Relaxed crystal structures

KNa4Cl5 (R-3m), relaxed in r2SCAN:
{"group": "R-3m", "cell": {"a": 4.048, "c": 50.068}, "sites": [["K", "3a", 0, 0, 0], ["Na", "6c", 0, 0, 0.1985], ["Na", "6c", 0, 0, 0.4046], ["Cl", "3b", 0, 0, 0.5], ["Cl", "6c", 0, 0, 0.1031], ["Cl", "6c", 0, 0, 0.2937]]}

NaLi4Cl5 (R-3m), relaxed in r2SCAN:
{"group": "R-3m", "cell": {"a": 3.68, "c": 45.386}, "sites": [["Na", "3a", 0, 0, 0], ["Li", "6c", 0, 0, 0.1989], ["Li", "6c", 0, 0, 0.4032], ["Cl", "3b", 0, 0, 0.5], ["Cl", "6c", 0, 0, 0.1022], ["Cl", "6c", 0, 0, 0.2954]]}

Na5ICl4 (I4/m), relaxed in r2SCAN:
{"group": "I4/m", "cell": {"a": 9.154, "c": 5.857}, "sites": [["I", "2a", 0, 0, 0], ["Cl", "8h", 0.1965, 0.3961, 0], ["Na", "2b", 0, 0, 0.5], ["Na", "8h", 0.319, 0.1107, 0]]}

Na5BrCl4 (I4/mmm), relaxed in r2SCAN:
{"group": "I4/mmm", "cell": {"a": 4.022, "c": 28.374}, "sites": [["Br", "2a", 0, 0, 0], ["Na", "4e", 0, 0, 0.1035], ["Cl", "4e", 0, 0, 0.2011], ["Na", "4e", 0, 0, 0.2995], ["Cl", "4e", 0, 0, 0.398], ["Na", "2b", 0, 0, 0.5]]}

Na5(N3)Cl4 (C2/m), relaxed in r2SCAN:
{"group": "C2/m", "cell": {"a": 6.742, "b": 3.899, "c": 18.207, "beta": 97.56}, "sites": [["N", "2a", 0, 0, 0], ["N", "4i", 1.0106, 0, 0.065], ["Na", "4i", 0.7046, 0, 0.1363], ["Cl", "4i", 0.4033, 0, 0.2271], ["Na", "4i", 0.1022, 0, 0.3181], ["Cl", "4i", 0.8011, 0, 0.409], ["Na", "2d", 0, 0.5, 0.5]]}

Na5(N3)Cl4 (C2/m), relaxed in r2SCAN:
{"group": "C2/m", "cell": {"a": 28.956, "b": 3.922, "c": 4.2, "beta": 91.81}, "sites": [["N", "2a", 0, 0, 0], ["N", "4i", 0.0274, 0, 0.212], ["Na", "4i", 0.109, 0, 0.2225], ["Cl", "4i", 0.203, 0, 0.2398], ["Na", "4i", 0.2993, 0, 0.2606], ["Cl", "4i", 0.3965, 0, 0.2818], ["Na", "2d", 0, 0.5, 0.5]]}

Na9(N3)Cl8 (C2/m), relaxed in r2SCAN:
{"group": "C2/m", "cell": {"a": 17.578, "b": 11.805, "c": 4.068, "beta": 99.53}, "sites": [["N", "2a", 0, 0, 0], ["N", "4i", 0.0488, 0, 0.2348], ["Cl", "4g", 0, 0.3287, 0], ["Cl", "4i", 0.34, 0, 0.3384], ["Cl", "8j", 0.3286, 0.3315, 0.2952], ["Na", "2d", 0, 0.5, 0.5], ["Na", "4h", 0, 0.1706, 0.5], ["Na", "4i", 0.1819, 0, 0.2186], ["Na", "8j", 0.1663, 0.3302, 0.1809]]}

KB3Cl3 (R-3), relaxed in r2SCAN:
{"group": "R-3", "cell": {"a": 8.054, "c": 17.969}, "sites": [["K", "6c", 0, 0, 0.2192], ["B", "18f", 0.0224, 0.1324, 0.0387], ["Cl", "18f", 0.0585, 0.334, 0.0948]]}

Na9(N3)Cl8 (C2/m), relaxed in r2SCAN:
{"group": "C2/m", "cell": {"a": 51.539, "b": 3.944, "c": 4.078, "beta": 91.02}, "sites": [["N", "2a", 0, 0, 0], ["N", "4i", 0.016, 0, 0.2083], ["Na", "4i", 0.062, 0, 0.2104], ["Cl", "4i", 0.115, 0, 0.22], ["Na", "4i", 0.1689, 0, 0.2321], ["Cl", "4i", 0.223, 0, 0.2441], ["Na", "4i", 0.2772, 0, 0.2559], ["Cl", "4i", 0.3314, 0, 0.2679], ["Na", "4i", 0.3859, 0, 0.2802], ["Cl", "4i", 0.441, 0, 0.2925], ["Na", "2d", 0, 0.5, 0.5]]}
